Relaxed structures from a DFT study of Si on Al's site in a stack of amorphous Al2O3 between TiN(001) electrodes

They can include metastable forms and reference structures, such as a clean host or a free molecule. Learned potentials proposed many of the starting structures, and made any amorphous part.

A periodic cell (Al67N65O102SiTi65), relaxed in r2SCAN:
300
Lattice="10.79 0 0 0 10.79 0 0.0712 -0.8978 25.9764" pbc="T T T"
N 8.294 2.711 0.034
Ti 10.282 3.101 0.014
Ti 1.203 5.695 0.005
N 0.835 7.7 0.023
N 9.119 9.347 0.048
N 6.674 0.215 0.053
Ti 8.697 0.616 0.059
Ti 2.069 1.429 0.079
Ti 5.505 6.502 0.061
N 7.479 6.907 0.089
Ti 9.505 7.317 0.051
Ti 2.906 8.156 0.09
Ti 7.112 8.979 0.142
Ti 0.35 9.699 0.118
Ti 4.636 10.617 0.089
Ti 1.664 3.566 2.045
N 3.743 3.978 2.04
Ti 3.33 6.045 2.019
Ti 10.791 1.08 2.118
N 2.078 1.489 2.099
Ti 4.154 1.911 2.061
N 6.232 2.319 2.084
Ti 8.306 2.732 2.14
N 10.378 3.148 2.084
Ti 5.821 4.392 2.104
N 7.889 4.803 2.11
Ti 9.959 5.212 2.097
N 1.252 5.633 2.066
N 5.408 6.467 2.113
N 9.554 7.291 2.147
Ti 0.85 7.696 2.127
N 2.913 8.124 2.12
Ti 4.988 8.546 2.106
N 7.064 8.96 2.141
Ti 2.492 10.197 2.092
N 4.574 10.623 2.112
Ti 6.656 0.257 2.155
N 8.728 0.655 2.15
Ti 7.475 6.872 2.161
Ti 9.147 9.361 2.182
N 0.426 9.779 2.157
N 10.796 1.085 4.229
Ti 2.082 1.497 4.191
N 4.162 1.917 4.198
Ti 6.24 2.33 4.234
N 8.312 2.743 4.231
Ti 10.385 3.166 4.208
N 1.668 3.575 4.194
Ti 3.74 3.987 4.193
N 5.819 4.403 4.204
Ti 7.892 4.818 4.244
N 9.969 5.233 4.211
Ti 1.263 5.654 4.216
N 3.327 6.06 4.198
Ti 5.391 6.473 4.212
Ti 2.915 8.133 4.214
N 4.992 8.552 4.206
Ti 0.428 9.79 4.247
N 2.498 10.213 4.206
Ti 4.565 10.637 4.211
N 6.656 0.256 4.256
Ti 8.735 0.673 4.267
N 7.483 6.895 4.258
Ti 9.56 7.303 4.271
N 0.836 7.719 4.263
Ti 7.069 8.97 4.272
N 9.139 9.386 4.294
N 4.572 -0.151 6.307
Ti 10.798 1.1 6.345
N 2.084 1.506 6.303
Ti 4.159 1.933 6.325
N 6.24 2.337 6.317
Ti 8.316 2.751 6.34
Ti 1.672 3.599 6.339
N 3.74 3.994 6.274
Ti 5.8 4.408 6.303
N 7.899 4.836 6.337
Ti 9.996 5.267 6.32
N 1.258 5.661 6.342
N 5.404 6.487 6.324
N 2.917 8.143 6.328
Ti 4.992 8.56 6.31
Ti 2.491 10.219 6.322
Ti 6.659 0.252 6.359
N 8.73 0.685 6.391
N 10.388 3.183 6.352
Ti 3.327 6.054 6.369
Ti 7.481 6.929 6.374
N 9.556 7.327 6.394
Ti 0.837 7.722 6.401
N 7.066 8.983 6.362
Ti 9.143 9.403 6.405
N 0.424 9.805 6.375
Ti 4.505 -0.178 8.338
Ti 2.033 1.42 8.342
Ti 6.305 2.395 8.345
Ti 3.822 3.956 8.298
Ti 8.814 0.75 8.449
Ti 10.302 3.239 8.433
N 5.832 4.409 8.433
Ti 7.899 4.815 8.369
N 9.96 5.301 8.394
Ti 1.221 5.714 8.393
Ti 5.413 6.489 8.357
Ti 9.555 7.292 8.433
Ti 2.99 8.23 8.382
N 4.995 8.572 8.41
Ti 6.972 9 8.394
Ti 0.461 9.837 8.423
N 2.492 10.23 8.447
N 10.804 1.115 8.497
N 4.168 1.92 8.505
N 8.318 2.779 8.517
N 1.666 3.592 8.486
N 6.647 0.274 8.568
N 3.375 6.054 8.566
N 7.456 6.94 8.622
N 0.847 7.762 8.725
N 9.14 9.406 8.658
Al 1.613 3.357 10.404
O 10.637 3.763 10.437
O 3.563 3.88 10.363
O 4.64 -0.037 10.481
Al 6.595 0.26 10.513
O 2.263 1.583 10.459
Al 4.149 1.989 10.519
O 6.081 2.237 10.483
Al 3.588 5.759 10.457
O 3.034 8.299 10.544
O 7.881 5.061 10.576
O 5.37 6.43 10.641
Al 7.324 6.94 10.558
O 7.071 9.07 10.614
O 8.513 0.401 10.689
O 1.662 6.062 10.7
Al 1.216 7.96 10.715
Al 9.066 9.371 10.702
O 0.319 9.623 10.764
O 9.161 7.489 10.876
Al 6.895 3.655 11.215
Al 9.394 4.44 11.445
Si 3.652 9.634 11.395
Al 1.351 0.258 11.458
O 10.781 1.461 11.829
O 8.396 2.989 11.904
Al 9.071 1.352 12.109
O 1.763 3.551 12.142
O 6.475 0.189 12.316
O 3.579 5.612 12.312
O 4.328 2.198 12.361
O 7.061 7.199 12.438
O 6.1 4.592 12.505
Al 1.781 5.957 12.486
Al 5.369 6.299 12.5
O 4.803 8.905 12.457
O 1.132 7.67 12.624
Al 6.731 9.179 12.563
O 8.692 9.208 12.653
O 9.657 5.548 12.834
Al 8.919 7.266 12.849
Al 3.345 3.578 13.003
O 1.635 0.59 13.213
Al 0.939 2.286 13.203
Al 5.515 1.224 13.354
O 9.008 0.716 13.826
O 1.397 5.229 13.95
O 6.667 2.269 14.101
O 10.258 3.011 14.088
Al 6.095 3.847 14.092
O 4.938 6.899 14.185
Al 2.808 0.093 14.349
O 2.354 2.694 14.297
Al 1.246 8.349 14.3
O 4.37 4.125 14.434
Al 4.681 8.658 14.415
O 2.877 9.081 14.371
O 6.414 9.344 14.415
Al 9.128 9.731 14.417
Al 10.643 4.718 14.483
O 4.443 0.612 14.626
O 9.187 7.848 14.598
O 0.182 9.756 14.866
Al 9.16 1.94 15.093
O 6.555 4.958 15.34
Al 4.807 5.688 15.477
Al 2.666 3.846 15.57
O 9.467 5.429 15.595
O 0.872 7.218 15.588
O 8.355 -0.467 16.047
O 2.365 0.514 16.016
O 3.1 5.53 15.962
O 0.91 4.071 16.114
Al 9.94 7.101 16.117
Al 0.689 0.017 16.195
Al 6.445 9.957 16.166
O 10.45 1.47 16.336
O 8.169 2.921 16.288
Al 8.029 4.766 16.308
O 4.798 8.996 16.273
Al 4.087 1.167 16.551
O 5.925 0.902 16.668
O 3.549 2.911 16.88
Al 1.755 6.081 16.928
O 5.124 6.383 17.1
Al 0.33 2.885 17.26
O 9.815 8.448 17.33
Al 6.869 2.198 17.379
Al 4.167 7.849 17.484
O 7.776 5.725 17.697
O 2.423 7.689 17.651
Al 8.704 9.721 17.744
O 0.187 6.44 17.78
O 6.983 9.31 17.825
O 0.961 10.103 17.807
O 6.064 3.602 18.083
Al 0.733 8.28 18.101
Al 6.157 5.409 18.16
O 3.836 0.597 18.251
O 1.508 2.129 18.346
O 1.95 4.851 18.34
O 10.056 3.733 18.408
Al 2.096 0.465 18.546
Al 2.867 3.362 18.562
O 7.929 1.43 18.682
Al 0.226 5.207 19.107
O 4.755 7.951 19.15
Al 6.26 8.802 19.342
Al 8.91 2.777 19.354
O 9.215 9.896 19.5
O 5.435 5.415 19.783
O 0.465 8.271 19.873
O 5.749 1.837 20.035
O 5.722 -0.55 20.146
Al 4.306 0.711 20.114
Al 6.987 0.681 20.135
O 3.742 3.192 20.087
Al 5.748 3.61 20.126
O 9.65 6.121 20.051
O 2.471 0.242 20.199
O 7.754 3.807 20.166
O 7.52 7.934 20.172
Al 9.416 7.961 20.211
O 10.011 1.9 20.427
Al 4.491 6.747 20.489
O 0.91 4.437 20.634
O 2.76 6.674 20.714
Al 9.652 0.189 20.895
Al 8.65 5.065 21.046
Al 1.703 8.016 21.128
O 7.973 0.318 21.548
Al 0.193 3.018 21.476
O 5.343 7.503 21.844
Al 2.036 0.363 21.918
O 3.978 1.062 21.95
Al 1.693 5.424 21.89
O 0.17 0.006 22.005
Al 3.779 3.045 21.997
O 5.571 3.649 21.965
Al 7.274 7.647 21.951
O 9.155 8.161 21.986
O 1.722 2.295 22.051
O 9.67 4.057 22.087
O 7.484 5.866 22.061
O 2.386 9.302 22.069
O 0.837 6.928 22.245
O 3.234 4.787 22.446
Al 6.6 4.629 23.05
Al 7.41 -0.22 23.242
Al 10.343 7.649 23.207
O 6.812 8.809 23.296
Al 5.045 8.171 23.516
O 0.97 4.407 23.638
Al 4.426 0.866 23.75
O 1.979 0.326 23.845
O 6.215 0.946 23.825
O 3.574 2.61 23.835
Al 9.806 4.484 23.847
Al 10.731 0.113 23.857
O 10.685 1.998 23.943
Al 1.629 2.641 23.907
Al 3.733 5.608 23.91
O 5.486 5.661 23.949
O 3.327 7.385 23.854
Al 2.445 9.201 23.882
O 4.287 9.77 23.894
O 8.964 -0.236 24.013
O 7.973 4.034 23.998
O 9.654 6.284 24.02
O 0.501 8.965 24
N 3.384 5.161 25.716
N 4.237 0.965 25.838
N 10.016 4.289 25.846
N 10.859 0.138 25.94
Ti 6.373 1.394 25.949
N 1.736 2.642 25.866
Ti 3.901 3.046 25.947
N 5.888 3.482 25.937
N 5.131 7.693 25.852
N 2.542 9.267 25.895
Ti 7.892 3.871 25.958

A periodic cell (Al68N65O102Ti65), relaxed in r2SCAN:
300
Lattice="10.79 0 0 0 10.79 0 0.0712 -0.8978 25.9764" pbc="T T T"
N 8.284 2.704 0.043
Ti 10.27 3.082 0.032
N 0.827 7.686 0.036
N 6.667 0.212 0.057
Ti 8.691 0.606 0.066
Ti 2.063 1.413 0.096
Ti 5.488 6.492 0.058
N 7.468 6.902 0.084
Ti 9.5 7.314 0.058
Ti 2.888 8.147 0.095
Ti 7.11 8.974 0.142
N 9.113 9.341 0.052
Ti 0.343 9.692 0.124
Ti 4.63 10.616 0.096
N 3.732 3.972 2.049
Ti 3.315 6.04 2.033
Ti 10.783 1.07 2.129
N 2.069 1.481 2.113
Ti 4.145 1.903 2.073
N 6.221 2.315 2.09
Ti 8.294 2.726 2.148
N 10.367 3.139 2.096
Ti 1.653 3.56 2.066
Ti 5.809 4.39 2.11
N 7.877 4.798 2.114
Ti 9.946 5.205 2.11
N 1.24 5.624 2.069
N 5.395 6.463 2.112
N 9.542 7.285 2.15
Ti 0.839 7.685 2.139
N 2.903 8.117 2.124
Ti 4.981 8.541 2.108
N 7.054 8.954 2.142
Ti 2.486 10.188 2.099
N 4.565 10.618 2.119
Ti 6.646 0.251 2.16
N 8.718 0.649 2.156
Ti 7.463 6.869 2.161
Ti 9.135 9.355 2.186
N 0.417 9.77 2.162
N 10.786 1.081 4.238
Ti 2.071 1.491 4.204
N 4.15 1.915 4.21
Ti 6.229 2.328 4.239
N 8.301 2.741 4.235
Ti 10.372 3.16 4.212
N 1.657 3.572 4.205
Ti 3.732 3.984 4.195
N 5.806 4.401 4.208
N 9.957 5.23 4.217
Ti 1.25 5.65 4.232
N 3.315 6.058 4.203
Ti 5.38 6.473 4.213
Ti 2.904 8.134 4.217
N 4.98 8.552 4.21
N 2.487 10.21 4.218
Ti 4.553 10.636 4.214
N 6.643 0.254 4.261
Ti 8.725 0.667 4.27
Ti 7.876 4.817 4.25
N 7.469 6.893 4.259
Ti 9.545 7.303 4.271
N 0.824 7.715 4.266
Ti 7.056 8.968 4.273
N 9.128 9.383 4.297
Ti 0.418 9.787 4.253
N 4.56 -0.147 6.321
Ti 10.789 1.099 6.349
N 2.073 1.508 6.321
Ti 4.146 1.934 6.334
N 6.228 2.34 6.323
Ti 8.306 2.75 6.339
Ti 1.66 3.597 6.342
N 3.729 3.997 6.299
Ti 5.789 4.411 6.304
N 7.886 4.837 6.338
Ti 9.981 5.265 6.32
N 5.39 6.491 6.329
N 2.902 8.144 6.33
Ti 4.976 8.567 6.317
Ti 2.48 10.22 6.34
Ti 6.645 0.254 6.364
N 8.718 0.685 6.394
N 10.377 3.181 6.357
N 1.244 5.663 6.35
Ti 3.314 6.058 6.362
Ti 7.467 6.931 6.375
N 9.542 7.328 6.397
Ti 0.82 7.726 6.396
N 7.052 8.985 6.366
Ti 9.13 9.405 6.409
N 0.411 9.807 6.384
Ti 3.817 3.985 8.344
Ti 4.491 -0.165 8.371
Ti 2.02 1.426 8.372
Ti 6.293 2.402 8.354
Ti 10.293 3.23 8.448
N 5.822 4.419 8.428
Ti 7.888 4.819 8.37
N 9.944 5.301 8.394
Ti 1.192 5.715 8.398
Ti 5.407 6.488 8.37
Ti 9.531 7.296 8.445
Ti 2.967 8.221 8.387
N 4.978 8.58 8.418
Ti 6.96 9.006 8.404
Ti 0.447 9.833 8.443
Ti 8.798 0.751 8.454
N 10.791 1.116 8.496
N 4.158 1.941 8.493
N 8.309 2.781 8.508
N 1.651 3.602 8.469
N 3.352 6.063 8.534
N 2.482 10.226 8.49
N 6.645 0.284 8.554
N 7.442 6.942 8.607
N 9.119 9.412 8.627
N 0.82 7.758 8.688
Al 1.636 3.422 10.397
O 10.621 3.713 10.411
O 3.532 3.933 10.364
O 4.672 0.053 10.45
Al 6.571 0.278 10.521
O 2.257 1.64 10.468
Al 4.147 1.972 10.526
O 6.09 2.271 10.477
Al 3.505 6.002 10.465
O 3.01 8.005 10.512
O 7.875 5.057 10.555
O 5.38 6.471 10.613
Al 7.318 6.936 10.557
O 7.077 9.07 10.595
O 8.496 0.412 10.68
O 1.526 5.986 10.655
Al 1.164 7.928 10.73
Al 9.062 9.375 10.696
O 0.246 9.594 10.729
O 9.166 7.488 10.809
Al 6.879 3.683 11.239
Al 3.686 9.508 11.341
Al 9.395 4.434 11.418
Al 1.388 0.208 11.463
O 10.8 1.446 11.822
O 8.393 3 11.904
Al 9.088 1.364 12.091
O 1.712 3.679 12.148
O 6.444 0.161 12.322
O 3.518 5.68 12.297
O 4.327 2.241 12.351
O 7.115 7.179 12.427
O 6.067 4.648 12.493
Al 1.647 5.825 12.453
Al 5.332 6.415 12.493
O 4.907 8.702 12.482
O 1.066 7.606 12.607
Al 6.745 9.15 12.565
O 8.713 9.194 12.627
O 9.718 5.558 12.761
Al 8.963 7.251 12.819
Al 3.364 3.656 12.957
O 1.644 0.608 13.23
Al 0.953 2.29 13.181
Al 5.508 1.245 13.335
O 9.002 0.706 13.801
O 1.412 5.272 14.035
O 6.665 2.298 14.063
O 10.268 2.987 14.095
Al 6.092 3.88 14.067
O 2.368 2.739 14.244
O 4.976 6.869 14.238
Al 2.835 0.065 14.322
Al 1.273 8.319 14.259
O 2.909 9.056 14.335
O 4.37 4.148 14.429
Al 4.728 8.626 14.404
O 6.465 9.335 14.431
Al 9.142 9.724 14.389
O 4.459 0.614 14.614
Al 10.715 4.645 14.587
O 9.208 7.842 14.58
O 0.2 9.741 14.831
Al 9.161 1.905 15.088
O 6.565 4.928 15.366
Al 2.686 3.854 15.542
Al 4.829 5.67 15.505
O 9.493 5.428 15.588
O 0.911 7.266 15.623
O 8.389 -0.437 16.037
O 2.388 0.504 15.994
O 3.127 5.519 16.005
O 0.919 4.012 16.119
Al 9.964 7.113 16.088
Al 0.713 -0.001 16.156
Al 6.47 9.969 16.153
O 10.458 1.436 16.334
O 8.186 2.905 16.288
Al 8.055 4.753 16.299
O 4.821 9.009 16.268
Al 4.097 1.16 16.532
O 5.937 0.91 16.662
O 3.556 2.904 16.863
Al 1.798 6.117 16.947
O 5.155 6.388 17.12
Al 0.33 2.839 17.261
O 9.819 8.448 17.323
Al 6.877 2.205 17.376
Al 4.204 7.864 17.478
O 7.813 5.696 17.702
O 2.459 7.702 17.68
Al 8.736 9.746 17.73
O 0.202 6.447 17.764
O 7.018 9.332 17.815
O 0.978 10.102 17.782
O 6.075 3.6 18.11
Al 0.744 8.289 18.069
O 3.849 0.6 18.249
Al 6.191 5.406 18.164
O 1.955 4.857 18.329
O 1.519 2.124 18.351
O 10.054 3.717 18.391
Al 2.108 0.459 18.534
Al 2.876 3.366 18.538
O 7.923 1.446 18.699
Al 0.199 5.199 19.054
O 4.804 7.987 19.141
Al 6.305 8.837 19.331
Al 8.907 2.788 19.362
O 9.235 9.911 19.497
O 5.469 5.434 19.79
O 0.477 8.284 19.848
O 9.657 6.116 20.043
O 5.74 -0.534 20.149
Al 4.31 0.707 20.113
O 5.737 1.852 20.067
O 3.733 3.226 20.085
Al 5.739 3.624 20.138
O 2.47 0.244 20.197
Al 6.989 0.711 20.155
O 7.774 3.81 20.211
O 7.536 7.95 20.184
Al 9.429 7.964 20.201
O 10.023 1.919 20.43
Al 4.566 6.797 20.47
O 0.929 4.449 20.58
O 2.817 6.753 20.634
Al 9.661 0.203 20.895
Al 8.679 5.071 21.081
Al 1.719 8.087 21.093
Al 0.223 3.045 21.449
O 7.984 0.326 21.556
Al 1.84 5.539 21.611
Al 2.042 0.38 21.924
O 5.36 7.511 21.866
O 0.179 0.01 22.006
O 3.961 1.068 21.956
Al 3.758 3.047 22.005
O 5.548 3.668 21.976
Al 7.296 7.654 21.967
O 9.191 8.139 21.982
O 1.719 2.322 22.072
O 9.742 4.085 22.114
O 7.497 5.872 22.081
O 2.405 9.326 22.073
O 0.896 6.921 22.182
O 3.177 4.793 22.43
Al 6.593 4.636 23.061
Al 10.397 7.609 23.182
Al 7.412 -0.22 23.253
O 6.831 8.805 23.316
Al 5.058 8.145 23.565
Al 4.419 0.862 23.761
O 6.209 0.944 23.827
O 3.566 2.619 23.848
Al 10.73 0.1 23.862
O 1.982 0.333 23.854
Al 1.617 2.621 23.95
O 0.966 4.355 23.878
Al 9.838 4.466 23.887
Al 3.679 5.597 23.911
O 5.445 5.65 23.943
O 3.309 7.381 23.853
Al 2.455 9.193 23.887
O 4.292 9.761 23.905
O 8.965 -0.244 24.021
O 10.678 1.97 23.975
O 7.98 4.033 23.996
O 9.693 6.27 24.023
O 0.518 8.943 23.991
N 3.37 5.152 25.726
N 4.23 0.958 25.845
N 5.127 7.693 25.83
N 1.734 2.607 25.911
N 5.877 3.477 25.939
N 9.984 4.279 25.895
N 2.536 9.257 25.901
N 10.854 0.12 25.952
Ti 6.365 1.391 25.958
Ti 3.889 3.038 25.961
Ti 7.88 3.866 25.959
Ti 1.256 4.779 25.951
